Relaxed crystal structures

Ti4CuN2 (Cmcm), relaxed in r2SCAN+rVV10:
{"group": "Cmcm", "cell": {"a": 3.044, "b": 10.216, "c": 10.73}, "sites": [["Ti", "4a", 0, 0, 0], ["Ti", "4c", 0, 0.4214, 0.25], ["Ti", "8f", 0, 0.2605, 0.6062], ["Cu", "4c", 0, 0.1136, 0.25], ["N", "8f", 0, 0.3664, 0.0606]]}
